Relaxed crystal structures

FeCoPt (I4mm), relaxed in r2SCAN:
{"group": "I4mm", "cell": {"a": 2.902, "c": 9.213}, "sites": [["Pt", "2a", 0, 0, 0], ["Co", "2a", 0, 0, 0.3159], ["Fe", "2a", 0, 0, 0.6786]]}

Co2Pt (I4/mmm), relaxed in r2SCAN:
{"group": "I4/mmm", "cell": {"a": 2.935, "c": 8.834}, "sites": [["Co", "4e", 0, 0, 0.3161], ["Pt", "2a", 0, 0, 0]]}

Co2Pt (Cmcm), relaxed in r2SCAN:
{"group": "Cmcm", "cell": {"a": 7.995, "b": 4.482, "c": 4.162}, "sites": [["Pt", "4c", 0, 0.3157, 0.25], ["Co", "8g", 0.3239, 0.3335, 0.25]]}

CoNiPt (Cmcm), relaxed in r2SCAN:
{"group": "Cmcm", "cell": {"a": 3.72, "b": 11.094, "c": 3.628}, "sites": [["Co", "4c", 0, 0.0853, 0.25], ["Ni", "4c", 0, 0.7508, 0.25], ["Pt", "4c", 0, 0.4107, 0.25]]}
